Relaxed structures: amorphous SiO2/HfO2 with an oxide layer of 50% Pr and 50% V

Each slab has the added oxide between SiO2 below and HfO2 above. Learned potentials melted, quenched and relaxed it. DFT then relaxed only its middle, for up to 12 steps.

A slab (Hf24O112Pr4Si24V4), relaxed in r2SCAN:
168
Lattice="10.5 0 0 0 10.5 0 0 0 30" pbc="T T F"
O 9.397 2.346 5.463
O 0.727 4.237 5.496
O 8.346 4.826 5.47
O 1.41 1.772 5.933
Si 9.644 3.925 5.865
O 10.32 10.194 5.954
O 3.377 3.662 6.14
O 6.551 6.678 6.076
Si 10.37 1.303 6.249
Si 1.814 3.294 6.343
O 2.364 9.515 6.458
Si 7.235 5.285 6.586
O 6.019 4.172 6.731
O 4.699 8.564 6.682
Si 0.819 9.331 6.909
O 4.219 6.012 7.001
Si 4.443 4.417 7.124
Si 5.361 7.169 7.068
O 0.429 7.787 7.237
O 9.6 4.135 7.452
Si 3.451 9.07 7.586
O 9.992 1.498 7.83
O 1.483 3.366 7.941
O 7.773 5.666 8.096
O 2.749 7.837 8.424
O 0.869 9.965 8.409
O 4.112 3.984 8.649
Si 0.24 4.218 8.57
Si 1.226 7.245 8.585
O 5.928 7.349 8.596
O 4.053 10.207 8.589
O 0.948 5.666 8.682
Si 10.428 0.563 9.084
Si 7.164 6.498 9.334
O 6.328 0.307 9.744
O 8.957 0.331 9.77
O 8.292 7.605 9.778
Si 4.726 0.242 9.942
O 0.508 7.894 9.886
O 10.195 3.907 10.043
O 4.06 1.696 10.134
Si 4.096 3.312 10.103
O 0.786 1.178 10.329
Si 7.606 0.957 10.488
O 7.411 2.537 10.602
O 7.034 5.468 10.566
Si 9.627 7.624 10.669
O 2.675 3.772 10.77
O 5.305 3.827 10.96
O 4.424 9.805 11.223
Si 6.941 3.977 11.441
Si 9.895 4.642 11.47
O 9.893 6.26 11.472
O 9.529 8.78 11.782
Si 1.117 0.841 11.864
O 7.711 0.279 12
O 1.934 9.988 12.022
O 8.566 4.084 12.075
Si 2.146 3.627 12.275
O 0.729 4.441 12.429
Si 3.435 9.469 12.465
O 1.863 2.062 12.618
Si 8.98 10.024 12.602
O 3.261 7.894 12.725
O 10.239 0.609 12.787
O 6.414 3.962 13.019
O 3.077 4.425 13.309
Pr 1.979 6.481 13.727
O 3.845 10.274 13.806
O 7.963 6.845 13.94
O 8.767 9.53 14.14
Pr 5.038 4.196 14.679
O 10.498 7.727 14.838
V 8.673 7.82 14.932
O 8.122 1.736 15.141
Pr 10.254 0.85 15.335
O 0.319 2.964 15.385
O 3.728 6.039 15.356
O 3.338 2.751 15.454
Pr 3.967 0.552 15.832
O 2.334 8.087 16.016
O 4.892 8.197 16.133
O 7.561 8.535 16.132
O 5.842 2.29 16.176
Si 3.633 7.211 16.433
Hf 1.817 3.255 16.518
V 7.46 2.108 16.601
O 9.114 6.571 16.582
O 1.46 5.605 16.705
O 1.746 1.077 16.83
Hf 0.543 7.406 16.768
Si 6.2 8.682 16.92
O 8.168 3.668 16.967
O 5.532 5.216 17.124
O 5.916 10.264 17.178
O 8.682 0.669 17.341
Hf 9.099 5.093 17.98
O 3.591 6.803 18.133
O 0.71 8.975 18.085
O 3.051 3.939 18.218
O 0.362 3.962 18.256
O 6.266 7.714 18.256
O 3.637 9.585 18.455
O 3.698 1.492 18.643
O 6.984 1.953 18.646
V 5.597 5.748 18.634
O 0.077 6.53 18.723
Hf 1.892 0.272 18.787
O 0.032 1.354 18.843
Hf 1.893 5.45 18.83
O 7.275 5.424 18.999
Hf 5.392 0.398 19.087
V 8.803 0.585 19.108
O 7.322 10.001 19.363
O 5.211 4.306 19.766
O 8.974 4.129 19.942
O 9.6 9.832 19.925
Hf 3.544 2.992 19.989
Hf 0.211 8.155 20.02
Hf 3.6 8.287 20.009
Hf 0.153 2.955 20.064
Hf 7.074 3.33 20.09
Hf 6.99 8.185 20.155
O 1.813 4.193 20.421
O 1.991 6.888 20.425
O 1.885 9.411 20.354
O 1.916 1.651 20.476
O 8.706 1.745 20.54
O 5.308 6.915 20.473
O 8.792 7.322 20.531
O 5.228 9.463 20.481
O 5.364 1.866 20.591
O 0.084 2.904 22.191
O 3.59 2.9 22.189
O 7.09 2.902 22.19
O 0.082 8.155 22.203
O 3.589 8.152 22.201
O 7.09 8.154 22.202
O 0.09 0.375 22.39
O 3.591 0.373 22.387
O 7.092 0.374 22.39
O 0.092 5.628 22.397
O 3.592 5.626 22.393
O 7.093 5.627 22.394
Hf 1.841 1.489 22.672
Hf 5.343 1.488 22.672
Hf 8.84 1.492 22.675
Hf 1.841 6.741 22.686
Hf 5.343 6.74 22.686
Hf 8.841 6.744 22.689
Hf 0.091 4.152 23.778
Hf 3.592 4.151 23.775
Hf 7.092 4.151 23.777
Hf 0.09 9.408 23.785
Hf 3.591 9.407 23.781
Hf 7.091 9.406 23.784
O 1.84 2.858 24.143
O 5.341 2.857 24.144
O 8.84 2.859 24.15
O 1.842 0.054 24.203
O 5.34 0.054 24.204
O 8.841 0.055 24.206
O 1.845 5.299 24.209
O 5.342 5.298 24.208
O 8.843 5.3 24.21
O 1.838 8.112 24.156
O 5.34 8.111 24.158
O 8.838 8.112 24.164

A slab (Hf24O112Pr4Si24V4), relaxed in r2SCAN:
168
Lattice="10.5 0 0 0 10.5 0 0 0 30" pbc="T T F"
O 9.19 0.723 5.291
O 6.332 1.3 5.271
O 3.861 0.31 5.434
O 1.359 10.039 5.517
O 3.289 8.157 5.697
O 3.444 5.372 5.85
Si 7.74 1.018 6.045
Si 4.929 1.329 6.124
Si 2.856 9.693 6.08
Si 10.483 0.13 6.162
O 4.402 2.863 6.204
Si 3.821 6.833 6.477
O 5.456 6.79 6.494
O 1.947 3.514 6.849
Si 3.469 4.04 6.8
O 7.414 4.981 6.763
O 7.447 10.14 6.827
O 8.003 7.577 6.86
O 0.426 1.409 7.032
O 7.867 2.301 7.032
O 9.841 3.925 6.998
O 9.927 9.384 7.036
Si 6.879 6.454 7.188
Si 0.567 2.962 7.424
Si 8.284 3.799 7.459
Si 8.409 9.022 7.465
O 5.157 0.792 7.658
O 3.045 9.826 7.71
O 3.082 6.84 7.955
O 3.98 4.497 8.305
O 5.314 8.679 8.478
Si 4.472 10.071 8.483
O 6.716 6.516 8.808
O 0.556 2.949 9.042
O 8.104 3.951 9.051
Si 3.423 5.812 9.145
O 8.279 9.181 9.057
Si 5.739 7.535 9.573
O 2.127 0.985 9.905
O 10.055 0.47 10.036
Si 0.692 1.67 10.058
O 4.501 6.629 10.05
O 4.361 10.342 10.056
O 2.244 5.556 10.21
Si 8.958 9.819 10.361
O 4.262 2.387 10.582
Si 7.705 4.406 10.619
O 6.104 4.266 10.749
Si 3.482 0.98 10.82
O 6.503 7.928 10.954
O 9.337 8.374 11.069
O 8.179 5.93 11.232
O 7.736 10.424 11.242
O 0.693 2.351 11.506
O 8.341 3.27 11.645
Si 4.946 3.47 11.579
Si 8.004 7.549 11.582
Si 2.554 5.534 11.838
O 3.763 4.476 12.024
O 3.277 0.63 12.353
O 1.211 4.817 12.484
O 2.953 6.91 12.543
Si 0.872 3.28 12.768
Si 7.365 10.152 12.811
O 5.487 2.768 12.911
O 7.755 8.459 13.003
Si 8.441 2.638 13.151
O 8.143 1.036 13.4
O 6.035 5.641 13.362
O 5.871 10.114 13.394
Pr 4.791 7.71 13.535
O 10.006 2.988 13.629
O 1.94 2.655 13.864
Pr 4.345 1.303 14.203
O 7.646 3.532 14.243
V 6.349 4.643 14.658
O 0.042 0.819 15.243
O 3.677 9.399 15.182
V 0.931 2.167 15.295
O 4.519 6.205 15.429
O 5.285 3.435 15.671
O 7.152 5.611 15.751
O 10.461 3.199 16.324
O 2.079 5.057 16.33
O 2.222 1.725 16.356
Si 3.41 5.943 16.554
O 7.183 1.491 16.668
O 5.64 8.671 16.758
V 4.152 9.389 16.781
O 9.591 9.299 16.946
O 4.491 0.703 17.035
O 3.07 7.459 17.144
O 9.968 6.469 17.226
Pr 9.26 1.324 17.379
Hf 5.893 2.652 17.367
Hf 0.53 4.75 17.612
Pr 6.321 6.54 17.694
O 4.253 5.215 17.851
V 9.769 8.028 17.943
Hf 2.761 1.178 18.248
O 6.972 4.169 18.206
O 2.918 9.656 18.239
O 1.839 3.155 18.73
O 8.241 7.992 18.816
O 0.725 0.787 18.908
O 9.896 3.515 18.872
O 1.707 5.758 18.926
O 4.413 2.521 19.013
O 0.629 8.408 19.027
Hf 2.699 7.63 19.204
O 4.754 7.846 19.227
O 7.977 1.932 19.354
Hf 3.215 4.446 19.484
Hf 8.059 4.119 19.935
O 9.181 5.767 20.245
O 6.647 5.925 20.271
Hf 0.579 2.452 20.365
O 2.674 0.922 20.456
Hf 0.882 9.852 20.533
O 3.46 6.097 20.588
Hf 8.336 7.397 20.817
O 6.005 0.533 20.942
Hf 4.482 1.748 20.938
Hf 5.185 7.053 20.935
O 2.506 8.728 21.003
O 9.985 0.812 21.061
Hf 7.833 1.254 21.128
O 6.572 3.146 21.242
O 2.983 3.405 21.239
O 9.592 3.358 21.333
O 9.805 8.709 21.295
O 6.565 8.445 21.362
O 1.109 2.147 22.941
O 4.606 2.148 22.943
O 8.108 2.147 22.942
O 1.11 7.398 22.946
O 4.607 7.397 22.947
O 8.105 7.399 22.946
O 1.107 4.669 23.134
O 4.607 4.67 23.139
O 8.108 4.67 23.137
O 1.107 9.919 23.137
O 4.61 9.922 23.136
O 8.106 9.919 23.14
Hf 2.857 3.551 23.427
Hf 6.357 3.552 23.427
Hf 9.857 3.551 23.427
Hf 2.858 8.802 23.43
Hf 6.356 8.8 23.433
Hf 9.857 8.801 23.431
Hf 1.108 0.886 24.523
Hf 4.609 0.886 24.524
Hf 8.108 0.885 24.525
Hf 1.108 6.135 24.525
Hf 4.607 6.135 24.528
Hf 8.107 6.135 24.526
O 2.856 2.175 24.899
O 6.358 2.17 24.894
O 9.857 2.171 24.895
O 2.857 7.426 24.902
O 6.354 7.421 24.902
O 9.857 7.422 24.9
O 2.855 4.984 24.953
O 6.358 4.98 24.956
O 9.858 4.982 24.954
O 2.859 10.236 24.952
O 6.356 10.229 24.961
O 9.858 10.232 24.957

A slab (Hf24O112Pr4Si24V4), relaxed in r2SCAN:
168
Lattice="10.5 0 0 0 10.5 0 0 0 30" pbc="T T F"
O 3.067 4.83 5.429
O 5.625 4.54 5.549
O 4.667 7.1 5.497
O 2.52 8.545 5.624
O 5.421 1.825 5.809
O 1.335 2.779 5.838
Si 4.436 5.567 5.943
O 4.965 9.688 5.941
O 0.708 10.421 5.881
O 0.04 7.7 5.959
O 9.241 5.176 6.069
Si 4.02 8.399 6.233
O 3.071 0.876 6.33
O 7.597 3.036 6.308
Si 1.106 8.886 6.341
Si 1.522 1.25 6.444
Si 5.995 3.208 6.414
Si 2.011 4.146 6.471
Si 4.64 0.647 6.575
Si 10.241 6.297 6.737
O 1.077 5.396 6.925
Si 8.636 4.002 7.039
O 4.352 5.691 7.564
O 9.753 3.099 7.78
O 2.792 3.655 7.824
O 5.402 3.393 7.938
O 3.855 8.33 7.863
O 1.115 1.322 7.989
O 1.316 8.785 7.968
O 5.012 0.699 8.159
O 7.817 4.798 8.195
O 9.558 6.74 8.156
Si 4.153 4.334 8.423
Si 10.461 2.067 8.797
Si 2.661 8.774 8.885
Si 8.626 5.834 9.124
O 3.017 10.216 9.537
Si 4.394 0.566 9.631
O 9.514 0.958 9.574
O 7.637 7.058 9.624
O 0.575 3.003 9.982
O 4.18 4.797 9.95
O 2.604 7.712 10.074
O 4.075 1.976 10.367
O 8.955 5.002 10.459
O 5.516 10.371 10.534
Si 9.387 0.431 11.127
Si 7.386 7.065 11.198
Si 4.681 5.23 11.427
O 6.268 5.77 11.403
O 10.02 9.457 11.353
O 7.829 0.354 11.643
Si 0.641 2.901 11.585
O 6.627 8.379 11.637
Si 2.66 7.63 11.687
Si 6.465 9.957 11.755
Si 3.712 2.413 11.896
O 10.112 1.66 11.983
O 2.176 2.823 11.97
O 3.651 6.349 12.016
O 8.817 7.127 12.067
O 1.102 7.423 12.119
O 4.623 3.766 12.213
O 3.316 8.997 12.317
Si 10.129 8.151 12.391
O 0.154 4.186 12.497
Pr 8.09 4.231 12.513
O 3.767 1.137 12.899
O 5.69 10.102 13.172
Si 4.052 10.074 13.334
O 6.783 5.635 13.83
O 10.164 8.627 13.895
Si 0.325 4.333 14.174
O 6.525 3.047 14.312
O 0.951 2.866 14.545
O 9.242 4.487 14.501
O 3.532 9.61 14.79
O 1.084 5.457 15.039
V 6.099 4.733 15.052
O 4.458 5.071 15.139
O 7.976 0.958 15.457
V 6.576 1.691 15.558
Pr 1.021 8.928 15.686
O 5.287 0.482 15.894
O 1.049 0.668 16.142
V 1.093 2.322 16.22
O 6.86 5.328 16.428
V 4.551 9.469 16.527
Pr 9.145 5.509 16.667
Pr 2.854 5.559 16.703
O 2.562 3.01 16.812
O 3.126 8.091 16.77
O 5.906 8.543 16.81
O 6.515 2.702 16.916
O 10.215 3.096 16.916
O 10.086 7.655 16.917
O 4.178 9.965 18.146
O 4.179 4.624 18.413
O 8.386 4.195 18.608
O 8.221 6.799 18.632
O 1.184 9.407 18.565
O 1.219 4.278 18.689
O 1.459 6.834 18.654
O 8.299 9.331 18.66
O 1.238 1.715 18.769
O 8.314 1.666 18.807
O 4.737 7.22 18.83
O 4.758 1.996 18.862
Hf 6.657 2.875 18.933
Hf 6.624 8.106 18.857
Hf 10.004 8.205 18.895
Hf 2.917 8.267 18.946
Hf 2.94 3.034 19.021
Hf 10.043 2.955 19.08
O 6.286 9.689 20.075
Hf 8.242 0.236 20.202
Hf 1.221 0.288 20.204
Hf 4.678 0.468 20.203
O 6.387 4.458 20.183
Hf 8.232 5.527 20.234
Hf 4.648 5.64 20.164
Hf 1.259 5.569 20.262
O 3.031 9.698 20.396
O 10.007 9.671 20.444
O 9.987 4.403 20.539
O 2.983 4.4 20.582
O 10.001 6.94 20.572
O 6.577 6.966 20.634
O 2.958 1.705 20.677
O 6.528 1.66 20.669
O 10.009 1.663 20.698
O 2.967 6.975 20.676
O 1.24 0.547 22.334
O 4.739 0.545 22.335
O 8.24 0.546 22.333
O 1.242 5.797 22.336
O 4.739 5.795 22.337
O 8.239 5.796 22.335
O 1.242 3.074 22.529
O 4.741 3.073 22.53
O 8.24 3.073 22.528
O 1.241 8.323 22.529
O 4.74 8.322 22.532
O 8.242 8.322 22.528
Hf 2.99 1.96 22.819
Hf 6.49 1.96 22.818
Hf 9.991 1.961 22.817
Hf 2.99 7.209 22.821
Hf 6.49 7.209 22.82
Hf 9.991 7.21 22.82
Hf 1.241 4.545 23.918
Hf 4.741 4.545 23.92
Hf 8.241 4.545 23.919
Hf 1.241 9.797 23.919
Hf 4.742 9.795 23.92
Hf 8.241 9.796 23.916
O 2.988 0.59 24.293
O 6.491 0.591 24.292
O 9.989 0.589 24.29
O 2.992 3.398 24.343
O 6.491 3.399 24.343
O 9.99 3.398 24.342
O 2.988 5.84 24.295
O 6.49 5.841 24.295
O 9.99 5.839 24.292
O 2.991 8.649 24.345
O 9.991 8.649 24.344
O 6.492 8.65 24.342

A slab (Hf24O112Pr4Si24V4), relaxed in r2SCAN:
168
Lattice="10.5 0 0 0 10.5 0 0 0 30" pbc="T T F"
O 4.816 9.271 5.341
O 5.303 1.534 5.467
O 2.946 6.941 5.564
O 7.318 10.379 5.552
O 1.127 8.597 5.655
O 5.71 4.229 5.768
Si 5.718 0.02 5.914
O 1.994 0.681 5.984
O 5.503 6.865 6.049
O 0.053 6.23 6.131
Si 4.252 7.87 6.056
Si 1.434 7.113 6.25
Si 5.011 2.874 6.349
O 3.381 3.003 6.315
O 7.854 5.862 6.266
O 9.991 10.393 6.258
O 0.699 2.908 6.424
O 8.59 2.023 6.542
Si 1.025 9.971 6.483
Si 8.499 0.38 6.564
Si 6.28 5.552 6.555
Si 2.096 2.129 6.74
Si 9.253 5.872 7.099
Si 9.8 2.844 7.271
O 5.594 0.103 7.537
O 3.852 8.416 7.523
O 9.397 4.352 7.638
O 5.571 2.79 7.893
O 1.685 7.072 7.869
O 1.512 9.627 8.013
O 8.112 10.235 8.007
O 6.005 5.307 8.156
O 2.183 1.842 8.345
O 9.069 6.907 8.362
Si 2.499 8.381 8.405
O 10.091 1.973 8.608
Si 6.66 10.375 8.719
Si 5.738 3.947 9.032
Si 1.005 2.378 9.37
O 6.039 8.99 9.372
O 1.128 3.99 9.513
O 7.123 3.419 9.748
O 6.463 0.933 9.878
O 3.241 8.636 9.857
Si 9.181 6.815 10.015
O 2.8 5.951 10.111
O 4.731 4.292 10.221
O 0.27 6.453 10.258
Si 4.825 8.542 10.336
Si 1.355 5.3 10.461
Si 7.282 2.078 10.6
O 8.423 5.497 10.685
O 5.138 6.971 10.739
O 8.583 8.07 10.782
O 0.846 1.815 10.912
Si 4.174 5.666 10.908
O 8.726 1.475 10.951
O 5.03 9.434 11.689
Si 9.963 2.061 11.79
O 6.549 2.322 12.027
O 1.474 4.781 11.993
O 9.638 3.595 12.078
Si 8.778 4.963 12.198
O 3.885 1.998 12.485
O 3.931 5.412 12.476
Pr 7.573 7.612 12.814
O 7.321 4.615 12.893
O 9.314 6.176 13.056
O 10.223 1.312 13.206
V 5.345 2.089 13.189
Si 2.462 5.191 13.226
Si 4.823 9.586 13.302
O 3.288 9.854 13.708
O 5.634 0.483 13.794
O 8.574 9.408 13.767
Pr 2.065 1.303 13.884
O 2.039 6.495 14.022
O 5.368 8.288 14.048
O 2.604 3.887 14.206
O 5.404 3.478 14.316
Si 6.985 4.201 14.445
V 9.703 10.448 14.42
O 0.743 9.845 14.642
O 7.796 3.048 15.131
O 6.911 5.632 15.191
Pr 3.071 7.986 15.316
O 3.09 1.917 15.849
O 9.165 0.58 15.853
Hf 3.608 3.967 16.016
O 4.143 5.925 16.027
O 10.098 5.749 16.161
O 5.155 0.567 16.719
O 2.643 9.914 16.793
Pr 7.353 1.592 16.902
Hf 5.97 6.035 16.876
O 1.92 4.321 17.032
O 5.37 3.772 17.072
V 3.591 0.79 17.182
V 0.824 5.788 17.155
O 1.524 7.393 17.248
O 6.027 7.906 17.342
O 3.35 2.137 18.452
O 6.772 5.383 18.646
O 6.909 10.354 18.704
O 0.322 5.28 18.761
O 0.485 10.077 18.776
O 3.783 7.662 18.862
Hf 2.039 8.912 18.886
O 3.802 10.204 18.878
O 0.165 2.454 19.047
O 7.244 2.534 18.992
O 3.699 4.779 19.033
Hf 5.488 8.899 19.023
Hf 1.767 3.586 19.239
Hf 5.538 3.749 19.195
O 8.918 7.417 20.098
Hf 0.307 0.877 20.246
O 1.695 7.436 20.235
Hf 7.064 0.979 20.333
Hf 3.647 6.285 20.343
Hf 7.349 6.242 20.433
O 5.758 7.505 20.407
Hf 3.659 1.037 20.461
O 5.27 2.244 20.519
Hf 10.494 6.31 20.491
O 2.054 2.221 20.699
O 8.931 0.303 20.792
O 2.051 10.12 20.814
O 1.89 4.951 20.852
O 5.492 4.969 20.876
O 8.938 4.969 20.937
O 5.443 10.196 20.871
O 0.201 0.893 22.525
O 3.701 0.898 22.519
O 7.197 0.894 22.521
O 0.198 6.144 22.53
O 3.703 6.148 22.527
O 7.199 6.144 22.53
O 0.202 3.617 22.721
O 3.696 3.621 22.722
O 7.197 3.62 22.721
O 0.198 8.868 22.716
O 3.697 8.872 22.725
O 7.199 8.867 22.72
Hf 1.948 4.732 23.014
Hf 5.447 4.734 23.015
Hf 8.95 4.734 23.012
Hf 1.947 9.984 23.006
Hf 5.45 9.982 23.007
Hf 8.948 9.983 23.006
Hf 0.199 2.147 24.108
Hf 3.698 2.145 24.107
Hf 7.197 2.147 24.105
Hf 0.199 7.4 24.109
Hf 3.698 7.398 24.111
Hf 7.199 7.396 24.111
O 1.956 0.852 24.48
O 5.45 0.852 24.479
O 8.941 0.855 24.477
O 1.946 3.292 24.54
O 5.444 3.292 24.535
O 8.95 3.294 24.532
O 1.955 6.104 24.483
O 5.449 6.101 24.489
O 8.95 6.104 24.485
O 1.944 8.545 24.534
O 5.45 8.541 24.533
O 8.949 8.545 24.533

A slab (Hf24O112Pr4Si24V4), relaxed in r2SCAN:
168
Lattice="10.5 0 0 0 10.5 0 0 0 30" pbc="T T F"
O 3.835 1.949 5.414
O 5.42 7.312 5.413
O 4.566 9.791 5.496
O 7.179 9.641 5.574
O 4.214 4.76 5.661
O 2.009 0.063 5.848
O 0.617 8.298 5.905
O 9.753 10.49 5.906
O 0.619 5.64 6.04
O 2.869 7.014 5.952
Si 5.799 8.831 5.979
Si 3.579 0.453 6.057
Si 4.319 6.324 6.156
O 7.817 1.751 6.263
Si 3.627 3.347 6.26
Si 8.202 0.136 6.386
O 2.006 3.444 6.438
Si 0.658 9.84 6.402
O 9.778 3.491 6.548
Si 1.352 7.005 6.5
Si 0.667 4.243 6.87
Si 8.435 2.931 7.248
O 3.978 0.544 7.635
O 5.976 8.555 7.572
O 4.425 3.103 7.656
O 7.401 4.099 7.771
O 4.625 6.351 7.759
O 0.725 9.852 8.011
O 8.092 10.269 7.981
O 1.272 7.04 8.134
Si 4.677 1.736 8.494
O 0.771 4.534 8.469
O 8.822 2.155 8.615
Si 5.634 7.336 8.585
O 6.238 1.427 8.818
Si 7.788 0.97 9.029
O 6.863 6.361 9.035
Si 7.104 4.775 9.223
Si 1.141 5.9 9.259
Si 0.997 9.664 9.636
O 3.798 1.849 9.822
O 5.821 4.082 9.964
O 5.066 8.001 9.961
O 1.326 0.708 10.115
O 2.52 5.518 10.075
O 8.348 4.592 10.264
O 2.093 8.704 10.284
O 10.027 9.311 10.301
O 0.082 6.316 10.401
O 8.099 0.603 10.548
Si 2.509 1.561 10.745
O 7.491 8.595 10.803
O 1.894 3.022 11.089
Si 8.672 9.676 11.054
Si 5.929 8.67 11.236
Si 2.471 4.474 11.358
O 5.438 10.217 11.429
Si 5.5 3.856 11.553
O 4.027 4.524 11.839
Si 8.319 4.596 11.884
O 5.464 2.313 11.97
Si 0.177 6.315 12.037
Pr 3.233 7.443 12.025
O 3.154 0.907 12.082
O 6.746 4.608 12.319
O 1.422 5.245 12.346
Si 4.786 0.884 12.388
O 9.109 3.33 12.494
O 9.151 5.884 12.518
O 5.503 7.785 12.481
O 0.691 7.67 12.682
O 8.873 9.788 12.653
O 0.319 1.395 13.536
O 3.178 8.934 13.787
O 4.967 0.634 13.935
V 9.527 2.345 13.905
Pr 0.984 9.624 13.86
O 3.587 5.958 14.029
Si 8.171 10.187 14.114
O 8.115 1.321 14.162
O 6.867 9.363 14.481
O 6.019 5.215 15.024
Pr 7.563 6.961 15.029
Hf 4.677 9.441 14.989
O 9.405 9.648 15.002
O 9.873 3.178 15.304
V 4.473 5.976 15.406
O 0.431 6.09 15.38
O 5.326 7.566 15.597
O 0.891 8.689 16.086
O 8.369 5.185 16.421
O 2.941 6.95 16.373
V 1.31 7.054 16.472
O 3.659 10.091 16.493
O 4.216 4.8 16.723
O 1.748 4.109 16.765
Hf 10.225 4.634 16.815
O 3.773 2.204 16.962
O 8.323 7.934 16.973
O 8.347 0.494 17.105
Hf 9.595 9.543 17.075
Pr 6.452 4.146 17.21
V 3.042 3.496 17.679
O 0.587 6.407 17.965
O 0.706 10.428 18.046
Hf 2.754 0.465 18.07
O 6.265 6.128 18.404
O 6.513 2.223 18.522
O 1.947 2.37 18.656
O 10.031 3.978 18.666
O 6.281 9.361 18.771
Hf 7.584 7.644 18.895
Hf 7.619 0.586 18.973
O 9.132 9.207 19.14
O 4.14 4.018 19.164
O 2.644 9.383 19.298
O 4.152 0.786 19.512
O 9.166 1.442 19.794
O 8.803 6.385 19.76
Hf 0.637 9.498 19.947
Hf 0.3 2.483 19.992
Hf 0.121 5.887 20.011
O 3.943 7.389 20.007
Hf 5.282 2.406 20.121
Hf 5.152 5.874 20.088
Hf 4.719 9.218 20.103
O 1.238 0.754 20.642
O 6.27 4.156 20.622
O 0.99 7.613 20.555
O 6.393 7.596 20.613
O 6.425 0.741 20.666
O 1.131 4.234 20.651
O 5.196 2.432 22.232
O 10.45 2.416 22.234
O 5.199 5.922 22.233
O 10.454 5.919 22.235
O 5.198 9.419 22.225
O 10.447 9.425 22.228
O 2.475 2.426 22.432
O 7.724 2.425 22.427
O 2.477 5.923 22.428
O 7.729 5.92 22.422
O 2.474 9.425 22.42
O 7.721 9.421 22.432
Hf 1.359 0.673 22.714
Hf 6.612 0.674 22.714
Hf 1.362 4.174 22.72
Hf 6.608 4.174 22.717
Hf 1.362 7.674 22.712
Hf 6.611 7.669 22.714
Hf 3.945 2.425 23.818
Hf 9.196 2.421 23.816
Hf 3.947 5.924 23.818
Hf 9.195 5.92 23.815
Hf 3.945 9.423 23.808
Hf 9.198 9.421 23.813
O 2.798 0.672 24.239
O 5.238 0.675 24.181
O 8.049 0.674 24.241
O 10.489 0.669 24.188
O 2.798 4.177 24.249
O 5.239 4.177 24.192
O 8.047 4.174 24.244
O 10.488 4.169 24.19
O 2.798 7.678 24.239
O 5.239 7.674 24.185
O 8.049 7.667 24.241
O 10.489 7.676 24.182
